Relaxed crystal structures

Sr6Au2N3Cl (P-3m1), relaxed in r2SCAN:
{"group": "P-3m1", "cell": {"a": 3.882, "c": 21.91}, "sites": [["Sr", "2c", 0, 0, 0.2776], ["Sr", "2d", "1/3", "2/3", 0.0617], ["Sr", "2d", "1/3", "2/3", 0.5994], ["Au", "2d", "1/3", "2/3", 0.8303], ["N", "1a", 0, 0, 0], ["N", "2d", "1/3", "2/3", 0.3401], ["Cl", "1b", 0, 0, 0.5]]}

NaSr2NI2 (P-3m1), relaxed in r2SCAN:
{"group": "P-3m1", "cell": {"a": 4.114, "c": 11.695}, "sites": [["Sr", "2d", "1/3", "2/3", 0.1106], ["N", "1a", 0, 0, 0], ["I", "2d", "1/3", "2/3", 0.6728], ["Na", "1b", 0, 0, 0.5]]}

LiSr2NI2 (P-3m1), relaxed in r2SCAN:
{"group": "P-3m1", "cell": {"a": 4.065, "c": 11.236}, "sites": [["Sr", "2d", "1/3", "2/3", 0.1159], ["N", "1a", 0, 0, 0], ["I", "2d", "1/3", "2/3", 0.6558], ["Li", "1b", 0, 0, 0.5]]}

NaSr4N2I3 (R-3m), relaxed in r2SCAN:
{"group": "R-3m", "cell": {"a": 4.07, "c": 58.405}, "sites": [["Na", "3a", 0, 0, 0], ["N", "6c", 0, 0, 0.1008], ["Sr", "6c", 0, 0, 0.2102], ["I", "6c", 0, 0, 0.2984], ["Sr", "6c", 0, 0, 0.4118], ["I", "3b", 0, 0, 0.5]]}

NaSr2NI2 (R-3m), relaxed in r2SCAN:
{"group": "R-3m", "cell": {"a": 4.11, "c": 35.167}, "sites": [["N", "3a", 0, 0, 0], ["I", "6c", 0, 0, 0.2243], ["Sr", "6c", 0, 0, 0.3701], ["Na", "3b", 0, 0, 0.5]]}

NaSr4N2I3 (R3m), relaxed in r2SCAN:
{"group": "R3m", "cell": {"a": 4.068, "c": 58.456}, "sites": [["Na", "3a", 0, 0, 0], ["N", "3a", 0, 0, 0.1007], ["N", "3a", 0, 0, 0.2325], ["I", "3a", 0, 0, 0.3682], ["Sr", "3a", 0, 0, 0.4564], ["Sr", "3a", 0, 0, 0.5435], ["I", "3a", 0, 0, 0.6317], ["Sr", "3a", 0, 0, 0.7451], ["I", "3a", 0, 0, 0.8333], ["Sr", "3a", 0, 0, 0.9214]]}

NaSr4N2I3 (P-6m2), relaxed in r2SCAN:
{"group": "P-6m2", "cell": {"a": 4.064, "c": 19.627}, "sites": [["Na", "1a", 0, 0, 0], ["I", "2h", "1/3", "2/3", 0.1073], ["Sr", "2i", "2/3", "1/3", 0.2373], ["N", "2g", 0, 0, 0.3037], ["Sr", "2h", "1/3", "2/3", 0.3701], ["I", "1f", "2/3", "1/3", 0.5]]}

NaSr2NI2 (P-3m1), relaxed in r2SCAN:
{"group": "P-3m1", "cell": {"a": 4.114, "c": 23.389}, "sites": [["I", "1a", 0, 0, 0], ["Na", "2d", "1/3", "2/3", 0.0865], ["I", "2d", "1/3", "2/3", 0.8271], ["Sr", "2c", 0, 0, 0.2812], ["N", "2d", "1/3", "2/3", 0.3365], ["Sr", "2d", "1/3", "2/3", 0.6081], ["I", "1b", 0, 0, 0.5]]}

KSr2NCl2 (P-3m1), relaxed in r2SCAN:
{"group": "P-3m1", "cell": {"a": 3.969, "c": 10.964}, "sites": [["Sr", "2d", "1/3", "2/3", 0.1207], ["N", "1a", 0, 0, 0], ["Cl", "2d", "1/3", "2/3", 0.6834], ["K", "1b", 0, 0, 0.5]]}

Na2Sr2NCl3 (R-3m), relaxed in PBE0:
{"group": "R-3m", "cell": {"a": 3.916, "c": 40.848}, "sites": [["N", "3a", 0, 0, 0], ["Na", "6c", 0, 0, 0.1262], ["Cl", "6c", 0, 0, 0.2474], ["Sr", "6c", 0, 0, 0.3658], ["Cl", "3b", 0, 0, 0.5]]}

Na2Sr2NCl3 (R-3m), relaxed in r2SCAN:
{"group": "R-3m", "cell": {"a": 3.912, "c": 40.664}, "sites": [["N", "3a", 0, 0, 0], ["Na", "6c", 0, 0, 0.1264], ["Cl", "6c", 0, 0, 0.247], ["Sr", "6c", 0, 0, 0.3662], ["Cl", "3b", 0, 0, 0.5]]}
